Relaxed structures: P63/mmc Hf(0001) on C2/c CaGa4O7(100)

6 cells of Hf(0001) on 1 of CaGa4O7(100), with [1-100] along [001]; the film is strained by +1.9% and −4.5% in the plane and +0.1% along its normal. The learned potential PET-MAD placed the film on the substrate, for up to three pairs of terminations. DFT then relaxed up to 6 Å on each side of the interface, with the rest of the substrate held and the rest of the film rigid, and the same atoms of each slab alone.

The interface (Ca6Ga24Hf30O42), relaxed in r2SCAN+rVV10:
102
Lattice="5.6186 0 0 0 9.1174 0 0 0 43.2" pbc="T T F"
O 4.899 3.827 6.878
O 2.088 5.289 6.875
Ga 3.261 4.104 7.544
Ga 0.452 5.013 7.545
Ga 3.526 0.882 7.574
Ga 0.716 8.23 7.571
O 5.291 0.603 7.692
O 2.583 2.342 7.75
O 5.388 6.773 7.747
O 2.481 8.51 7.693
Ca 0.81 2.077 9.211
Ca 3.62 7.039 9.215
O 0.503 4.293 9.307
O 3.313 4.824 9.306
O 2.044 0.62 10.591
O 4.609 2.228 10.582
O 1.799 6.889 10.582
O 4.853 8.497 10.592
Ga 4.151 3.985 10.684
Ga 1.341 5.133 10.684
Ga 3.769 0.753 11.218
Ga 0.96 8.365 11.219
O 2.455 3.979 11.633
O 5.265 5.138 11.633
O 3.735 0.579 13.091
O 0.925 8.538 13.091
Ga 2.346 3.775 13.5
Ga 5.156 5.342 13.5
Ga 2.084 0.574 13.998
Ga 4.893 8.544 13.998
O 1.491 2.276 14.087
O 4.074 3.959 14.085
O 1.265 5.158 14.085
O 4.3 6.841 14.087
O 5.341 0.341 15.527
Ca 5.341 2.686 15.527
Ca 2.531 6.432 15.527
O 2.531 8.776 15.527
O 3.572 2.276 16.967
O 0.989 3.959 16.969
O 3.798 5.158 16.969
O 0.763 6.841 16.967
Ga 2.979 0.574 17.056
Ga 0.17 8.544 17.056
Ga 2.717 3.775 17.555
Ga 5.526 5.342 17.555
O 1.329 0.579 17.963
O 4.138 8.538 17.963
O 2.639 3.955 19.488
O 5.448 5.163 19.488
Ga 1.15 0.823 19.778
Ga 3.959 8.296 19.779
O 0.245 2.309 20.298
Ga 0.974 3.95 20.333
Ga 3.783 5.169 20.333
O 3.055 6.81 20.298
O 2.815 0.491 20.459
O 0.006 8.629 20.459
Ca 4.501 1.336 21.874
Ca 1.691 7.782 21.874
O 1.152 4.41 22.198
O 3.962 4.708 22.198
O 0.67 0.477 23.048
O 3.48 8.641 23.047
Ga 2.612 3.815 23.205
Ga 5.422 5.304 23.205
O 3.31 2.18 23.671
O 0.501 6.939 23.671
Ga 2.205 0.502 24.151
Ga 5.013 8.614 24.151
O 2.386 4.141 25.039
O 5.196 4.98 25.04
Hf 3.403 2.289 25.923
Hf 0.595 6.832 25.924
Hf 0.678 3.739 26.34
Hf 3.487 5.382 26.339
Hf 0.595 0.753 26.462
Hf 3.405 8.369 26.464
Hf 4.405 3.763 28.698
Hf 1.597 5.359 28.698
Hf 4.386 0.81 28.787
Hf 1.703 2.279 28.763
Hf 4.512 6.84 28.763
Hf 1.574 8.312 28.787
Hf 0.595 0.762 31.304
Hf 3.405 2.281 31.304
Hf 0.595 3.801 31.304
Hf 3.405 5.321 31.304
Hf 0.595 6.84 31.304
Hf 3.405 8.36 31.304
Hf 4.468 0.759 33.867
Hf 1.659 2.279 33.867
Hf 4.468 3.799 33.867
Hf 1.659 5.318 33.867
Hf 4.468 6.838 33.867
Hf 1.659 8.357 33.867
Hf 0.647 0.757 36.298
Hf 3.456 2.276 36.298
Hf 0.647 3.796 36.298
Hf 3.456 5.315 36.298
Hf 0.647 6.835 36.298
Hf 3.456 8.354 36.298

The strained slab of P63/mmc Hf(0001) alone (Hf30), relaxed in r2SCAN+rVV10:
30
Lattice="5.6186 0 0 0 9.1174 0 0 0 23.04" pbc="T T F"
Hf 0.627 0.766 6.57
Hf 3.437 2.285 6.57
Hf 0.627 3.805 6.57
Hf 3.437 5.324 6.57
Hf 0.627 6.844 6.57
Hf 3.437 8.363 6.57
Hf 4.463 0.766 8.944
Hf 1.654 2.285 8.944
Hf 4.463 3.805 8.944
Hf 1.654 5.324 8.944
Hf 4.463 6.844 8.944
Hf 1.654 8.363 8.944
Hf 0.586 0.766 11.516
Hf 3.395 2.285 11.516
Hf 0.586 3.805 11.516
Hf 3.395 5.325 11.516
Hf 0.586 6.844 11.516
Hf 3.395 8.364 11.516
Hf 4.459 0.764 14.08
Hf 1.65 2.283 14.08
Hf 4.459 3.803 14.08
Hf 1.65 5.322 14.08
Hf 4.459 6.842 14.08
Hf 1.65 8.361 14.08
Hf 0.637 0.761 16.51
Hf 3.446 2.28 16.51
Hf 0.637 3.8 16.51
Hf 3.446 5.319 16.51
Hf 0.637 6.839 16.51
Hf 3.446 8.358 16.51

The interface (Ca6Ga24Hf30O42), relaxed in r2SCAN+rVV10:
102
Lattice="5.6186 0 0 0 9.1174 0 0 0 43.2" pbc="T T F"
O 0.359 2.425 6.906
O 3.305 3.755 7.135
O 3.194 6.719 7.139
O 0.503 5.357 7.208
Ga 5.423 0.906 7.441
Ga 5.05 3.954 7.417
Ga 2.259 5.162 7.45
Ga 2.644 8.156 7.895
O 3.706 0.561 7.981
O 0.818 8.608 7.963
O 4.979 3.868 9.431
O 2.172 5.159 9.442
Ga 3.534 0.886 9.84
Ga 0.611 8.246 9.816
O 2.492 8.408 10.013
Ga 0.511 5.066 10.235
Ga 3.33 4.003 10.263
O 5.244 0.56 10.412
O 2.678 2.291 10.502
O 5.484 6.773 10.48
Ca 0.849 1.873 11.842
O 0.849 4.217 11.842
O 3.658 4.9 11.842
Ca 3.658 7.244 11.842
O 2.116 0.599 13.284
O 4.699 2.282 13.282
O 1.89 6.835 13.282
O 4.925 8.518 13.284
Ga 4.106 3.985 13.371
Ga 1.296 5.132 13.371
Ga 3.844 0.783 13.869
Ga 1.034 8.334 13.869
O 2.455 3.979 14.278
O 5.265 5.138 14.278
O 3.735 0.579 15.736
O 0.925 8.538 15.736
Ga 2.346 3.775 16.144
Ga 5.156 5.342 16.144
Ga 2.084 0.574 16.643
Ga 4.893 8.544 16.643
O 1.491 2.276 16.732
O 4.074 3.959 16.729
O 1.265 5.158 16.729
O 4.3 6.841 16.732
O 5.341 0.341 18.172
Ca 5.341 2.686 18.172
Ca 2.531 6.432 18.172
O 2.531 8.776 18.172
Ga 2.941 0.649 19.633
O 3.663 2.285 19.735
O 1.083 4.006 19.683
Ga 0.15 8.527 19.675
O 3.897 5.138 19.783
O 0.84 6.869 19.835
O 1.226 0.775 20.432
Ga 2.775 3.794 20.402
Ga 5.613 5.304 20.438
O 4.021 8.436 20.363
O 2.693 3.457 22.222
Ga 3.93 8.05 22.151
Ga 1.124 0.916 22.273
O 0.227 5.226 22.337
O 5.535 8.699 22.646
O 3.372 6.432 22.687
O 2.658 0.092 22.819
Ca 3.944 1.898 23.249
O 0.521 2.276 23.343
Ca 1.345 7.101 23.258
Ga 1.359 4.045 23.441
Ga 4.412 5.434 23.889
O 2.601 2.095 25.052
O 4.936 0.592 25.177
Hf 0.615 2.078 25.653
Hf 3.197 3.767 26.146
Hf 0.352 5.137 26.143
Hf 3.18 6.714 26.325
Hf 0.315 8.197 26.301
Hf 3.241 0.599 26.351
Hf 4.302 2.209 28.621
Hf 1.461 3.619 28.596
Hf 1.332 0.632 28.691
Hf 4.223 5.21 28.716
Hf 1.391 6.659 28.685
Hf 4.203 8.211 28.768
Hf 3.17 0.634 31.22
Hf 0.36 2.153 31.22
Hf 3.17 3.673 31.22
Hf 0.36 5.192 31.22
Hf 3.17 6.712 31.22
Hf 0.36 8.231 31.22
Hf 1.424 0.631 33.783
Hf 4.233 2.151 33.783
Hf 1.424 3.67 33.783
Hf 4.233 5.19 33.783
Hf 1.424 6.71 33.783
Hf 4.233 8.229 33.783
Hf 3.221 0.628 36.214
Hf 0.411 2.148 36.214
Hf 3.221 3.667 36.214
Hf 0.411 5.187 36.214
Hf 3.221 6.707 36.214
Hf 0.411 8.226 36.214
